Relaxed structures: CaFI on In2Se3-tet

In the stack, the two sheets are strained by up to about 3% to share a cell.

The stack (Ca26F26I26In30Se45), relaxed in r2SCAN+rVV10:
153
Lattice="14.4571 0 0 -0.2813 14.4543 0 0 0 30.2977" pbc="T T F"
Se 10.587 0.959 6.988
Se 6.714 1.921 6.989
Se 2.84 2.885 6.991
Se 13.423 3.85 6.988
Se 9.55 4.812 6.987
Se 5.675 5.776 6.99
Se 1.801 6.741 6.986
Se 12.385 7.704 6.986
Se 8.511 8.668 6.989
Se 4.636 9.633 6.986
Se 0.764 10.595 6.987
Se 11.346 11.559 6.99
Se 7.471 12.523 6.988
Se 3.598 13.485 6.988
Se -0.277 14.449 6.991
In 2.232 0.646 8.313
In 12.814 1.612 8.312
In 8.941 2.574 8.311
In 5.068 3.537 8.312
In 1.192 4.503 8.312
In 11.776 5.466 8.31
In 7.903 6.428 8.311
In 4.027 7.394 8.311
In 0.155 8.356 8.311
In 10.738 9.318 8.311
In 6.862 10.284 8.312
In 2.99 11.246 8.311
In 13.573 12.209 8.312
In 9.698 13.174 8.312
In 5.825 14.137 8.312
Se 8.343 0.324 10.005
Se 4.47 1.288 10.002
Se 0.593 2.252 10.001
Se 11.178 3.214 10.002
Se 7.305 4.178 9.997
Se 3.428 5.142 9.995
Se 14.013 6.104 9.998
Se 10.142 7.069 9.991
Se 6.265 8.034 9.992
Se 2.393 8.996 9.998
Se 12.979 9.962 9.993
Se 9.101 10.926 9.998
Se 5.228 11.887 10.002
Se 1.355 12.853 9.999
Se 11.935 13.816 10.002
In 8.354 0.314 12.518
In 4.483 1.277 12.512
In 0.601 2.242 12.511
In 11.187 3.205 12.514
In 7.317 4.166 12.505
In 3.433 5.132 12.503
In 14.024 6.094 12.508
In 10.155 7.057 12.498
In 6.271 8.024 12.5
In 2.404 8.985 12.507
In 12.993 9.95 12.5
In 9.111 10.917 12.507
In 5.239 11.877 12.514
In 1.369 12.841 12.509
In 11.946 13.807 12.513
Se 5.656 5.786 13.74
Se 12.379 7.721 13.747
Se 8.501 8.671 13.735
Se 14.455 0.001 13.764
Se 10.576 0.968 13.774
Se 6.704 1.938 13.769
Se 2.823 2.896 13.757
Se 13.406 3.86 13.768
Se 9.537 4.832 13.757
Se 1.786 6.749 13.759
Se 4.627 9.637 13.761
Se 0.762 10.606 13.755
Se 11.343 11.56 13.751
Se 7.464 12.528 13.77
Se 3.594 13.497 13.768
I 7.54 0.169 17.463
I 13.077 1.286 17.46
I 4.17 2.39 17.47
I 9.699 3.493 17.474
I 0.787 4.619 17.458
I 6.332 5.73 17.495
I 11.848 6.827 17.482
I 2.945 7.959 17.463
I 8.477 9.074 17.502
I 14 10.171 17.473
I 5.099 11.297 17.463
I 10.629 12.412 17.481
I 1.712 13.51 17.461
Ca 10.306 0.726 19.127
Ca 1.39 1.836 19.125
Ca 6.929 2.948 19.129
Ca 12.468 4.06 19.128
Ca 3.547 5.172 19.128
Ca 9.089 6.283 19.133
Ca 0.17 7.397 19.128
Ca 5.707 8.51 19.132
Ca 11.247 9.622 19.132
Ca 2.329 10.735 19.127
Ca 7.867 11.847 19.13
Ca 13.404 12.958 19.128
Ca 4.491 14.069 19.125
F 0.311 0.17 20.378
F 3.078 0.725 20.373
F 5.85 1.281 20.381
F 8.618 1.837 20.378
F 11.387 2.393 20.38
F 14.159 2.948 20.374
F 2.469 3.504 20.379
F 5.236 4.061 20.378
F 8.01 4.616 20.383
F 10.777 5.173 20.378
F 13.55 5.73 20.379
F 1.859 6.287 20.374
F 4.625 6.841 20.38
F 7.398 7.397 20.38
F 10.168 7.953 20.381
F 12.938 8.508 20.376
F 1.249 9.065 20.378
F 4.016 9.621 20.375
F 6.786 10.177 20.382
F 9.558 10.733 20.38
F 12.325 11.29 20.382
F 0.639 11.845 20.374
F 3.408 12.402 20.379
F 6.178 12.959 20.376
F 8.945 13.514 20.381
F 11.716 14.069 20.377
Ca 7.539 0.171 21.642
Ca 13.077 1.281 21.642
Ca 4.16 2.393 21.641
Ca 9.698 3.505 21.642
Ca 0.78 4.617 21.642
Ca 6.318 5.729 21.64
Ca 11.857 6.842 21.641
Ca 2.938 7.953 21.643
Ca 8.478 9.065 21.641
Ca 14.016 10.177 21.642
Ca 5.099 11.289 21.642
Ca 10.635 12.401 21.641
Ca 1.719 13.513 21.642
I 10.308 0.726 23.285
I 1.389 1.838 23.284
I 6.928 2.95 23.284
I 12.468 4.062 23.283
I 3.549 5.173 23.284
I 9.088 6.285 23.284
I 0.17 7.397 23.284
I 5.708 8.51 23.284
I 11.247 9.621 23.284
I 2.329 10.733 23.283
I 7.867 11.845 23.284
I 13.407 12.956 23.284
I 4.487 14.069 23.284
